Relaxed structures from a DFT study of interstitial H in amorphous In-Ga-Zn oxide (In:Ga:Zn = 3:2:1)

They can include metastable forms and reference structures, such as a clean host or a free molecule. Learned potentials proposed many of the starting structures, and made any amorphous part.

A periodic cell (Ga24HIn36O102Zn12, charge -1), relaxed in r2SCAN:
175
Lattice="13.0706 0 0 0 13.0706 0 0 0 13.0706" pbc="T T T"
O 6.886 12.372 0.072
Ga 11.014 2.13 0.189
O 12.097 9.249 0.283
O 10.458 12.116 0.279
Ga 5.437 11.257 0.405
Zn 8.217 2.579 0.706
In 12.312 11.349 0.742
O 8.699 9.214 0.799
O 6.283 1.838 0.857
O 0.648 3.059 0.931
O 3.21 1.343 0.985
O 10.331 3.701 0.977
O 4.512 4.039 1.069
Ga 7.859 5.88 1.081
Zn 4.532 5.976 1.098
Zn 0.598 8.273 1.108
O 3.793 11.744 1.117
In 10.465 8.104 1.283
O 6.404 6.866 1.44
O 5.89 9.762 1.408
O 7.673 4.164 1.614
Ga 0.061 5.307 1.592
O 0.95 12.245 1.608
Ga 7.111 0.194 1.722
O 11.502 1.182 1.67
In 2.611 3.398 1.703
O 9.626 6.114 1.719
In 3.763 9.459 2.027
O 8.307 11.717 2.049
O 1.802 5.351 2.202
O 12.379 7.064 2.164
Ga 4.059 0.364 2.343
O 8.502 1.31 2.268
O 1.652 9.341 2.303
In 10.061 12.815 2.354
In 6.003 3.358 2.47
O 4.053 7.349 2.487
In 7.739 9.843 2.632
Ga 10.286 4.566 2.748
In 12.828 2.289 2.782
O 11.515 11.234 2.783
O 5.716 12.658 2.815
O 12.197 4.355 2.91
O 4.623 1.988 3.251
O 9.917 8.626 3.31
Ga 1.225 12.36 3.413
O 4.978 4.907 3.542
Zn 2.565 6.592 3.47
O 1.658 2.891 3.602
In 5.921 6.808 3.641
O 2.902 0.01 3.764
O 7.33 8.288 3.845
O 0.003 0.589 4.031
Ga 12.123 7.028 4.04
Ga 11.052 9.922 3.98
O 4.204 10.055 3.978
Ga 1.163 9.438 4.091
Zn 8.816 1.899 4.172
O 9.988 3.438 4.171
O 7.761 5.77 4.183
O 12.491 8.825 4.378
O 9.72 0.147 4.495
O 7.004 2.734 4.547
O 10.569 6.136 4.497
Ga 8.924 7.21 4.458
Zn 0.944 4.383 4.671
O 7.401 10.751 4.736
In 5.423 11.566 4.682
O 2.206 8.111 4.833
O 1.121 11.118 4.761
Zn 2.337 1.554 4.864
Ga 5.474 1.753 4.872
O 0.358 6.196 4.956
Ga 4.308 4.493 5.16
O 2.739 5.421 5.259
In 11.67 12.779 5.295
O 10.656 10.843 5.476
O 3.947 2.678 5.636
Zn 7.474 4.49 5.625
Zn 3.887 8.89 5.625
O 5.376 7.519 5.662
O 5.698 0.252 5.832
O 12.838 3.57 5.981
In 10.844 4.383 5.97
In 6.856 9.024 5.987
O 8.713 8.041 6.091
In 8.872 11.687 6.146
Ga 1.732 6.802 6.183
O 5.632 4.757 6.396
O 5.054 10.327 6.51
O 1.543 1.101 6.566
O 11.4 1.404 6.563
O 8.948 4.498 6.848
Ga 0.036 2.064 7.025
H 7.304 11.626 7.043
O 12.555 11.962 7
O 3.199 7.708 7.254
In 1.498 12.072 7.305
O 8.881 0.457 7.36
In 4.801 6.343 7.499
O 11.277 8.228 7.636
In 6.838 0.449 7.701
In 3.977 2.869 7.688
O 0.858 6.664 7.763
In 11.958 10.15 7.782
In 9.249 8.501 8.05
O 9.784 10.59 8.005
Ga 10.436 1.159 8.087
O 5.918 2.283 8.089
O 11.321 4.956 8.094
O 7.182 9.057 8.147
O 3.395 12.224 8.125
Ga 4.79 11.027 8.193
O 3.613 4.786 8.33
O 1.097 9.939 8.259
Zn 12.114 6.697 8.374
O 12.765 1.991 8.841
In 9.265 4.926 8.914
In 1.926 7.996 8.938
O 5.96 12.191 8.998
O 9.924 2.564 9.19
O 2.918 2.319 9.303
O 5.567 6.849 9.334
O 1.066 12.614 9.342
O 4.629 9.638 9.457
O 10.81 0.036 9.64
O 9.026 7.053 9.565
Ga 6.172 8.571 9.568
Ga 6.444 2.971 9.735
O 7.407 4.51 9.713
In 11.882 3.593 9.752
Zn 9.845 11.207 9.824
In 2.983 0.374 9.984
O 11.947 10.4 9.982
O 12.709 7.466 10.215
O 7.252 1.421 10.251
In 2.967 4.28 10.269
In 0.975 10.734 10.332
In 12.73 0.472 10.541
O 2.475 6.391 10.503
In 9.248 1.102 10.657
O 0.681 4.127 10.696
O 10.493 4.757 10.688
O 2.299 9.023 10.75
O 5.205 3.76 10.932
In 6.24 5.739 11.008
O 8.5 12.139 10.957
In 6.359 12.685 10.999
O 9.485 9.552 11.102
Ga 3.886 10.113 11.182
O 2.813 11.62 11.237
O 4.593 0.743 11.349
Ga 8.725 7.748 11.295
O 6.879 8.192 11.286
In 11.505 8.825 11.264
In 0.523 6.093 11.464
O 1.518 1.127 11.588
O 5.522 10.826 11.69
O 12.11 2.186 11.76
Ga 3.06 7.511 11.959
O 0.203 11.881 12.021
Ga 0.958 2.828 12.144
O 2.724 3.552 12.253
O 8.063 5.956 12.279
O 4.705 6.56 12.296
O 10.32 7.361 12.316
O 9.37 1.76 12.541
In 4.596 2.422 12.594
In 10.316 5.258 12.614
O 3.901 9.014 12.815
In 8.796 11.032 12.774
O 12.4 5.39 13.001
O 1.562 7.162 12.974
In 2.155 12.719 13.006
Zn 5.907 8.263 13.06

A periodic cell (Ga24HIn36O102Zn12, charge -1), relaxed in HSE06:
175
Lattice="13.0706 0 0 0 13.0706 0 0 0 13.0706" pbc="T T T"
O 6.892 12.354 0.087
Ga 11.007 2.125 0.18
O 12.086 9.246 0.282
O 10.442 12.112 0.29
Ga 5.427 11.256 0.4
Zn 8.175 2.542 0.674
In 12.296 11.349 0.72
O 8.713 9.241 0.814
O 6.252 1.827 0.859
O 0.666 3.027 0.925
O 10.322 3.708 0.933
O 3.201 1.35 0.979
O 4.479 4.033 1.08
Ga 7.857 5.862 1.062
Zn 4.542 5.973 1.097
Zn 0.592 8.274 1.097
O 3.799 11.765 1.112
In 10.451 8.1 1.289
O 6.411 6.851 1.44
O 5.883 9.763 1.403
O 7.648 4.146 1.581
Ga 0.048 5.326 1.609
O 0.942 12.225 1.576
Ga 7.105 0.175 1.737
O 11.475 1.203 1.677
In 2.596 3.39 1.72
O 9.616 6.098 1.723
In 3.781 9.434 2.039
O 8.298 11.719 2.089
O 1.79 5.343 2.195
O 12.367 7.066 2.17
Ga 4.052 0.371 2.334
O 8.49 1.301 2.256
O 1.684 9.298 2.297
In 10.056 12.812 2.359
In 5.987 3.354 2.455
O 4.068 7.335 2.506
In 7.726 9.845 2.625
Ga 10.273 4.519 2.688
O 11.501 11.223 2.749
In 12.834 2.279 2.761
O 5.705 12.682 2.839
O 12.174 4.334 2.885
O 4.605 2.003 3.25
O 9.942 8.607 3.31
Ga 1.215 12.363 3.381
Zn 2.558 6.584 3.473
O 1.635 2.895 3.614
O 5.013 4.906 3.559
In 5.943 6.808 3.644
O 2.875 0.036 3.735
O 7.341 8.294 3.834
O 13.048 0.574 3.995
Ga 11.062 9.925 3.962
O 4.23 10.059 3.97
Zn 8.82 1.911 4.149
Ga 12.122 7.045 4.051
Ga 1.177 9.433 4.075
O 9.946 3.489 4.164
O 7.765 5.793 4.216
O 12.504 8.836 4.364
O 9.743 0.17 4.483
O 6.994 2.726 4.545
Ga 8.935 7.223 4.474
O 10.591 6.186 4.587
Zn 0.917 4.375 4.697
O 7.395 10.742 4.745
O 1.137 11.114 4.703
In 5.44 11.56 4.681
O 2.221 8.125 4.845
Zn 2.335 1.553 4.873
Ga 5.465 1.751 4.854
O 0.397 6.214 4.911
Ga 4.306 4.487 5.156
O 2.743 5.413 5.265
In 11.682 12.769 5.292
O 10.637 10.864 5.434
Zn 7.469 4.484 5.628
Zn 3.905 8.895 5.621
O 3.959 2.676 5.66
O 5.398 7.524 5.671
O 5.687 0.253 5.818
O 12.778 3.575 5.989
In 10.813 4.434 5.965
In 6.859 9.032 5.994
O 8.71 8.072 6.093
In 8.882 11.677 6.14
Ga 1.748 6.811 6.176
O 5.608 4.744 6.42
O 1.486 1.087 6.543
O 5.056 10.341 6.515
O 11.41 1.34 6.598
O 8.941 4.505 6.864
O 12.589 11.88 6.948
Ga 0.01 2.072 7.032
H 7.308 11.606 7.025
O 3.214 7.698 7.261
In 1.492 12.103 7.332
O 8.867 0.435 7.36
In 4.816 6.356 7.506
In 6.829 0.427 7.655
In 4.097 2.934 7.703
O 0.859 6.706 7.748
O 11.279 8.232 7.654
In 11.984 10.129 7.821
In 9.257 8.508 8.041
O 9.808 10.585 8.002
Ga 10.412 1.136 8.096
O 5.99 2.268 8.131
O 11.306 4.963 8.111
O 7.195 9.065 8.147
O 3.382 12.222 8.144
Ga 4.79 11.042 8.199
O 1.109 9.935 8.298
O 3.638 4.81 8.356
Zn 12.121 6.701 8.389
O 12.776 2.013 8.852
In 9.259 4.942 8.92
In 1.945 8.003 8.931
O 5.967 12.215 8.989
O 9.917 2.533 9.199
O 2.972 2.324 9.256
O 5.598 6.862 9.327
O 1.058 12.623 9.35
O 4.646 9.656 9.463
O 9.037 7.066 9.558
Ga 6.185 8.587 9.568
O 10.812 0.028 9.651
In 11.866 3.593 9.749
O 7.411 4.519 9.718
Ga 6.483 2.964 9.785
Zn 9.842 11.192 9.826
In 2.976 0.397 9.982
O 11.967 10.372 10
In 2.948 4.267 10.252
O 12.677 7.43 10.251
In 0.981 10.741 10.339
O 7.255 1.448 10.394
In 12.727 0.477 10.544
O 2.47 6.387 10.5
In 9.25 1.081 10.669
O 0.665 4.126 10.7
O 10.465 4.72 10.694
O 2.313 9.018 10.741
O 5.222 3.762 10.948
In 6.229 5.736 10.999
O 8.491 12.127 10.957
In 6.349 12.694 11.002
O 9.5 9.547 11.115
Ga 3.882 10.122 11.181
O 2.798 11.621 11.239
O 4.578 0.745 11.344
Ga 8.721 7.749 11.287
O 6.89 8.225 11.283
In 11.501 8.81 11.275
In 0.54 6.085 11.474
O 1.521 1.122 11.578
O 5.505 10.854 11.687
O 12.116 2.172 11.765
Ga 3.062 7.517 11.948
O 0.186 11.891 12.008
Ga 0.961 2.821 12.139
O 2.727 3.54 12.214
O 8.046 5.97 12.265
O 4.709 6.567 12.29
O 10.302 7.36 12.332
O 9.376 1.745 12.539
In 4.579 2.421 12.588
In 10.336 5.271 12.599
O 3.908 9.017 12.807
In 8.796 11.034 12.771
O 12.41 5.393 13.007
O 1.566 7.169 12.963
In 2.154 12.722 12.999
Zn 5.904 8.254 13.052

A periodic cell (Ga24HIn36O102Zn12, charge -1), relaxed in r2SCAN:
175
Lattice="13.0706 0 0 0 13.0706 0 0 0 13.0706" pbc="T T T"
O 6.992 12.288 0.102
Ga 10.984 2.187 0.224
O 12.082 9.235 0.247
Ga 5.465 11.25 0.337
O 10.384 12.049 0.317
Zn 8.104 2.49 0.563
O 8.715 9.235 0.704
In 12.267 11.31 0.787
O 6.226 1.761 0.857
O 3.188 1.319 0.955
O 0.673 3.132 0.952
O 4.513 4.036 1.024
Ga 7.826 5.865 1.021
O 10.396 3.751 1.055
Zn 4.489 5.975 1.089
Zn 0.602 8.266 1.086
O 3.837 11.723 1.114
In 10.467 8.103 1.242
O 5.881 9.739 1.335
O 7.612 4.123 1.43
O 6.397 6.877 1.428
Ga 0.114 5.237 1.529
O 11.517 1.151 1.637
O 9.584 6.144 1.644
O 0.915 12.218 1.635
Ga 7.107 0.134 1.764
In 2.661 3.371 1.759
In 3.755 9.477 2.003
O 1.855 5.359 2.144
O 12.372 7.048 2.067
O 8.504 1.304 2.189
Ga 4.041 0.369 2.327
O 1.634 9.35 2.304
In 5.998 3.362 2.427
O 8.236 11.729 2.365
In 10.031 12.81 2.356
O 4.024 7.371 2.454
In 7.758 9.778 2.506
In 12.809 2.3 2.754
Ga 10.352 4.684 2.841
O 11.501 11.273 2.807
O 12.266 4.376 2.937
O 5.691 12.737 2.888
O 4.501 2.06 3.18
O 9.855 8.724 3.264
Ga 1.157 12.377 3.44
O 4.998 4.928 3.503
Zn 2.519 6.639 3.454
O 1.638 2.888 3.597
In 5.9 6.848 3.61
O 2.85 0.001 3.717
Ga 12.136 7.029 3.939
O 7.284 8.376 3.86
O 4.238 10.033 3.942
Ga 11.03 9.968 4.002
O 13.059 0.645 4.064
Zn 8.773 1.949 4.063
O 7.759 5.802 4.119
Ga 1.129 9.475 4.098
O 10.036 3.419 4.173
O 10.544 6.166 4.274
O 12.454 8.829 4.316
O 6.941 2.705 4.447
Ga 8.924 7.241 4.405
O 9.714 0.235 4.508
Zn 0.976 4.439 4.582
O 0.487 6.289 4.747
In 5.38 11.551 4.694
Zn 2.397 1.563 4.815
Ga 5.39 1.746 4.779
O 1.018 11.15 4.809
O 2.213 8.206 4.858
O 7.357 10.807 5.102
Ga 4.359 4.544 5.152
O 2.795 5.486 5.23
In 11.609 12.958 5.343
O 10.744 10.906 5.532
O 3.938 2.754 5.592
Zn 7.513 4.54 5.591
O 5.339 7.506 5.646
Zn 3.875 8.908 5.64
O 5.238 0.256 5.778
In 6.819 8.969 6.023
O 13.053 3.814 6.112
In 10.878 3.962 6.123
Ga 1.752 6.831 6.134
O 8.691 7.964 6.083
In 8.872 11.716 6.209
O 5.704 4.798 6.364
O 11.503 1.763 6.486
O 4.976 10.321 6.529
O 1.67 1.178 6.593
O 8.955 4.341 6.841
H 9.201 1.038 7.008
Ga 0.227 2.239 7
O 12.384 12.303 7.192
O 3.187 7.684 7.275
In 6.727 0.429 7.391
In 1.418 12.152 7.371
O 9.564 0.27 7.475
In 4.777 6.3 7.504
In 3.827 2.73 7.649
O 11.256 8.29 7.624
O 0.784 6.734 7.656
In 11.884 10.253 7.682
In 9.229 8.48 8.036
O 9.682 10.601 7.974
O 11.3 4.915 8.148
O 7.174 9.056 8.143
O 1 10.053 8.126
O 5.751 2.157 8.153
Ga 4.739 11.053 8.193
O 3.329 12.233 8.215
Ga 11.116 1.053 8.264
O 3.605 4.705 8.266
Zn 12.051 6.694 8.284
O 12.768 1.954 8.787
In 9.24 4.883 8.912
In 1.849 8.009 8.882
O 6.04 12.164 8.854
O 10.082 2.449 9.123
O 2.771 2.311 9.309
O 5.545 6.856 9.329
O 4.604 9.646 9.445
O 1.001 12.651 9.427
O 9.02 7.017 9.532
O 7.342 4.484 9.613
Ga 6.144 8.584 9.557
Ga 6.367 2.943 9.698
In 11.866 3.575 9.822
Zn 9.891 11.224 9.795
O 11.921 10.377 9.926
O 10.944 13.058 9.867
In 2.936 0.384 10.034
O 12.703 7.451 10.146
In 2.969 4.277 10.226
In 0.934 10.728 10.295
O 2.476 6.402 10.444
O 7.23 1.552 10.487
In 9.246 1.15 10.566
O 0.673 4.127 10.664
O 10.368 4.639 10.738
O 2.239 9.052 10.656
In 12.751 0.395 10.835
O 8.491 12.175 10.845
O 5.153 3.774 10.901
In 6.366 12.718 10.871
In 6.215 5.705 10.967
O 9.475 9.538 11.023
Ga 3.863 10.139 11.14
In 11.494 8.8 11.212
O 4.59 0.742 11.309
Ga 8.697 7.715 11.261
O 6.876 8.26 11.258
O 2.767 11.616 11.264
In 0.533 6.106 11.417
O 5.501 10.908 11.615
O 1.512 1.115 11.699
O 12.14 2.234 11.815
Ga 3.066 7.51 11.9
O 0.2 11.787 12.086
Ga 0.972 2.865 12.166
O 2.723 3.563 12.212
O 8.009 6 12.214
O 4.7 6.563 12.278
O 10.314 7.35 12.262
O 9.405 1.799 12.482
In 4.578 2.413 12.567
In 10.326 5.254 12.644
In 8.79 11.002 12.607
O 3.888 9.031 12.723
O 12.425 5.373 12.945
O 1.564 7.194 12.915
Zn 5.884 8.23 13.009
In 2.159 12.661 13.063

A periodic cell (Ga24HIn36O102Zn12, charge -1), relaxed in HSE06:
175
Lattice="13.0706 0 0 0 13.0706 0 0 0 13.0706" pbc="T T T"
O 7.002 12.264 0.138
Ga 10.979 2.206 0.236
O 12.069 9.234 0.248
Ga 5.46 11.252 0.332
O 10.364 12.049 0.327
Zn 8.064 2.458 0.549
O 8.719 9.256 0.699
In 12.247 11.312 0.771
O 3.181 1.314 0.949
O 6.194 1.75 0.862
O 0.706 3.117 0.961
O 4.476 4.026 1.032
Ga 7.822 5.854 0.981
O 10.412 3.777 1.062
Zn 4.503 5.969 1.077
Zn 0.599 8.262 1.069
O 3.842 11.73 1.114
In 10.452 8.107 1.238
O 5.871 9.737 1.322
O 7.572 4.118 1.381
O 6.402 6.866 1.419
Ga 0.123 5.231 1.543
O 11.499 1.169 1.643
O 9.569 6.147 1.618
O 0.906 12.201 1.614
Ga 7.102 0.111 1.793
In 2.663 3.35 1.812
In 3.775 9.47 2.015
O 12.379 7.035 2.057
O 8.49 1.292 2.181
O 1.857 5.344 2.163
Ga 4.028 0.37 2.324
O 1.667 9.317 2.288
In 5.984 3.36 2.413
O 8.226 11.726 2.431
In 10.025 12.809 2.365
O 4.046 7.371 2.457
In 7.752 9.777 2.477
In 12.815 2.283 2.748
O 11.485 11.264 2.773
O 12.274 4.355 2.939
Ga 10.365 4.695 2.852
O 5.676 12.764 2.918
O 4.471 2.08 3.175
O 9.857 8.728 3.243
Ga 1.137 12.377 3.422
O 5.013 4.931 3.508
Zn 2.543 6.631 3.453
O 1.616 2.881 3.623
In 5.918 6.849 3.598
O 2.819 0.021 3.694
O 7.286 8.388 3.839
Ga 12.138 7.039 3.926
O 4.263 10.043 3.937
O 13.018 0.622 4.04
Zn 8.776 1.961 4.048
Ga 11.026 9.977 3.982
O 7.751 5.821 4.143
Ga 1.133 9.463 4.067
O 10.015 3.455 4.198
O 10.538 6.192 4.223
O 12.452 8.837 4.279
O 6.922 2.7 4.424
Ga 8.924 7.257 4.386
O 9.742 0.267 4.488
Zn 0.929 4.439 4.596
In 5.393 11.552 4.71
Zn 2.385 1.551 4.841
Ga 5.377 1.741 4.756
O 0.46 6.293 4.771
O 2.211 8.2 4.848
O 1.029 11.131 4.758
Ga 4.347 4.543 5.139
O 2.785 5.483 5.227
O 7.342 10.806 5.151
In 11.598 12.959 5.361
O 10.71 10.919 5.494
O 3.941 2.753 5.613
Zn 7.51 4.553 5.608
O 5.355 7.51 5.64
Zn 3.881 8.911 5.623
O 5.232 0.263 5.769
In 6.824 8.964 6.018
O 13.017 3.796 6.129
Ga 1.748 6.835 6.126
O 8.696 7.977 6.063
In 10.857 3.92 6.16
In 8.875 11.694 6.229
O 5.674 4.795 6.374
O 11.488 1.75 6.518
O 4.959 10.328 6.532
O 1.587 1.118 6.563
O 8.958 4.36 6.867
H 9.187 0.974 7.047
Ga 0.213 2.226 7.017
O 12.394 12.235 7.165
O 3.196 7.683 7.264
In 6.746 0.415 7.357
In 1.404 12.156 7.396
O 9.606 0.224 7.488
In 4.79 6.327 7.501
O 11.264 8.282 7.621
In 3.977 2.819 7.668
O 0.799 6.763 7.662
In 11.902 10.228 7.716
In 9.239 8.468 8.009
O 9.701 10.573 7.976
O 7.187 9.045 8.125
O 1.011 10.052 8.147
O 5.849 2.168 8.169
O 11.296 4.905 8.179
Ga 4.729 11.067 8.189
O 3.304 12.22 8.237
Ga 11.097 1.068 8.301
O 3.638 4.747 8.296
Zn 12.068 6.688 8.3
O 12.751 1.962 8.802
O 6.023 12.189 8.838
In 9.248 4.906 8.937
In 1.875 8.028 8.867
O 2.816 2.318 9.235
O 10.069 2.433 9.164
O 5.58 6.868 9.315
O 4.623 9.663 9.447
O 0.99 12.661 9.44
O 9.035 7.033 9.523
Ga 6.161 8.601 9.548
O 7.364 4.485 9.633
Ga 6.418 2.934 9.741
In 11.856 3.574 9.847
Zn 9.887 11.212 9.794
O 11.943 10.353 9.939
O 10.948 13.054 9.893
In 2.924 0.409 10.022
In 2.951 4.265 10.209
O 12.673 7.423 10.18
In 0.941 10.738 10.299
O 2.476 6.403 10.437
In 9.251 1.126 10.602
O 7.245 1.547 10.556
O 2.243 9.06 10.635
O 0.665 4.125 10.669
O 10.365 4.633 10.764
O 8.476 12.168 10.845
In 6.35 12.727 10.846
In 12.751 0.395 10.853
O 5.173 3.767 10.905
In 6.2 5.696 10.951
O 9.495 9.543 11.037
Ga 3.863 10.155 11.132
O 6.893 8.322 11.246
In 11.492 8.79 11.221
O 4.584 0.765 11.277
Ga 8.692 7.72 11.252
O 2.757 11.624 11.267
In 0.553 6.103 11.418
O 5.485 10.953 11.611
O 1.514 1.111 11.694
O 12.149 2.229 11.834
Ga 3.073 7.516 11.883
O 0.186 11.789 12.082
Ga 0.981 2.861 12.173
O 2.733 3.545 12.162
O 7.972 6.033 12.182
O 4.705 6.565 12.264
O 10.3 7.351 12.268
O 9.412 1.823 12.487
In 4.559 2.41 12.565
In 8.789 11.005 12.598
In 10.37 5.27 12.657
O 3.903 9.033 12.69
O 12.459 5.363 12.949
O 1.578 7.199 12.899
Zn 5.885 8.224 12.988
In 2.155 12.659 13.061

A periodic cell (Ga24HIn36O102Zn12, charge -1), relaxed in r2SCAN:
175
Lattice="13.0706 0 0 0 13.0706 0 0 0 13.0706" pbc="T T T"
Zn 5.859 8.265 0.006
O 7.123 12.32 0.009
Ga 10.971 2.032 0.112
O 12.058 9.215 0.211
O 10.387 12.146 0.291
Ga 5.451 11.41 0.565
Zn 8.274 2.646 0.707
O 8.738 9.278 0.712
In 12.239 11.326 0.656
O 6.389 1.929 0.777
O 0.559 3.122 0.872
O 10.264 3.631 0.862
O 3.225 1.355 0.989
O 4.549 4.034 1.118
Zn 0.57 8.241 1.058
O 3.6 11.604 1.101
Ga 7.829 5.826 1.166
Zn 4.578 5.991 1.182
In 10.443 8.076 1.247
O 5.834 9.755 1.381
Ga 13.038 5.315 1.548
O 6.447 6.917 1.506
O 0.801 12.359 1.516
Ga 7.216 0.219 1.635
In 2.555 3.488 1.551
O 11.469 1.192 1.66
O 9.636 6.093 1.675
O 7.821 4.15 1.895
O 12.319 7.079 2.137
In 3.728 9.52 2.058
O 1.719 5.391 2.159
O 1.618 9.298 2.237
O 5.664 12.492 2.199
Ga 4.089 0.348 2.295
O 8.552 1.333 2.278
O 8.26 11.768 2.383
In 10.069 12.789 2.392
In 6.036 3.311 2.514
O 4.048 7.377 2.541
In 7.697 9.834 2.464
Ga 10.139 4.437 2.606
In 12.796 2.345 2.729
O 11.482 11.179 2.689
O 12.067 4.369 2.84
O 4.894 1.757 3.284
O 9.82 8.666 3.281
Ga 1.176 12.413 3.27
O 1.678 2.935 3.485
Zn 2.522 6.588 3.459
O 5.105 4.928 3.562
O 2.885 0.014 3.713
In 5.924 6.935 3.7
Ga 11.084 9.893 3.923
O 0.125 0.714 4.034
Ga 12.148 6.994 4.021
O 7.08 8.668 3.96
Ga 1.17 9.431 4.024
O 3.814 10.119 4.097
Zn 8.88 1.875 4.215
O 9.904 3.523 4.173
O 7.793 6.017 4.194
O 12.495 8.783 4.324
O 9.906 0.162 4.537
Ga 8.995 7.36 4.547
O 0.835 11.146 4.505
O 7.089 2.692 4.673
Zn 0.987 4.338 4.661
O 10.593 6.312 4.697
Zn 2.329 1.642 4.78
O 0.379 6.132 4.906
O 2.128 8.079 4.853
Ga 5.579 1.68 4.993
Ga 4.385 4.491 5.17
O 2.769 5.382 5.235
In 11.935 12.69 5.272
In 3.785 11.756 5.408
O 4.029 2.673 5.546
Zn 7.506 4.568 5.534
O 10.861 10.808 5.467
O 7.399 11.109 5.476
H 6.725 11.827 5.493
O 5.349 7.523 5.719
Zn 3.824 8.781 5.67
O 5.657 0.101 5.896
O 12.753 3.59 5.901
In 10.833 4.513 5.926
O 8.678 8.316 6.066
In 6.721 9.142 6.062
Ga 1.717 6.74 6.182
In 9.18 11.802 6.188
O 5.721 4.82 6.365
O 11.479 1.3 6.557
O 1.749 1.596 6.644
O 4.912 10.26 6.665
O 8.939 4.606 6.799
Ga 0.026 2.161 7.025
O 12.765 11.96 7.027
O 8.757 0.443 7.33
O 3.179 7.608 7.282
In 1.764 11.923 7.369
In 4.773 6.236 7.541
In 3.488 2.667 7.59
O 0.807 6.667 7.745
O 11.24 8.28 7.69
In 12.035 10.16 7.715
In 6.706 0.561 7.806
O 9.797 10.677 7.928
Ga 10.391 1.16 7.994
O 5.558 2.267 8.046
In 9.214 8.58 8.044
O 11.296 4.973 8.089
O 3.52 4.661 8.243
O 7.137 9.049 8.214
O 1.151 9.894 8.289
Zn 12.069 6.713 8.355
Ga 4.919 10.962 8.374
O 3.654 12.286 8.477
O 12.797 2.055 8.835
In 9.197 4.917 8.865
O 6.37 11.945 8.914
In 1.919 7.95 8.958
O 9.879 2.583 9.053
O 1.144 12.599 9.321
O 5.509 6.767 9.393
O 10.81 0.098 9.548
O 2.857 2.309 9.475
O 8.976 7.063 9.516
Ga 6.251 2.991 9.603
O 7.324 4.466 9.642
Ga 6.145 8.469 9.612
O 4.664 9.593 9.624
In 11.847 3.616 9.729
Zn 9.948 11.294 9.744
O 11.932 10.402 9.911
O 7.179 1.409 9.969
In 3.019 0.374 10.131
O 12.689 7.437 10.199
In 2.989 4.27 10.267
In 0.979 10.717 10.335
In 12.749 0.477 10.44
In 9.185 1.184 10.54
O 2.482 6.355 10.497
O 10.382 4.689 10.645
O 0.649 4.122 10.705
O 2.273 8.995 10.773
O 8.564 12.203 10.826
O 5.148 3.752 10.933
O 9.483 9.594 10.981
In 6.42 12.63 10.958
In 6.251 5.668 11.068
Ga 8.723 7.839 11.199
In 11.497 8.816 11.199
O 6.889 8.118 11.331
Ga 3.873 10.111 11.307
O 2.76 11.587 11.31
O 4.7 0.724 11.405
In 0.505 6.075 11.458
O 1.486 1.101 11.63
O 12.075 2.147 11.698
O 5.465 10.929 11.823
O 0.108 11.87 11.943
Ga 3.063 7.461 11.965
Ga 0.92 2.814 12.108
O 10.212 7.372 12.247
O 2.701 3.545 12.303
O 7.985 5.697 12.378
O 4.708 6.501 12.35
O 9.308 1.725 12.461
In 4.635 2.426 12.618
In 10.212 5.254 12.552
In 8.829 11.047 12.604
O 3.894 8.939 12.821
O 12.286 5.464 12.963
O 1.544 7.114 12.954
In 2.115 12.692 13.024
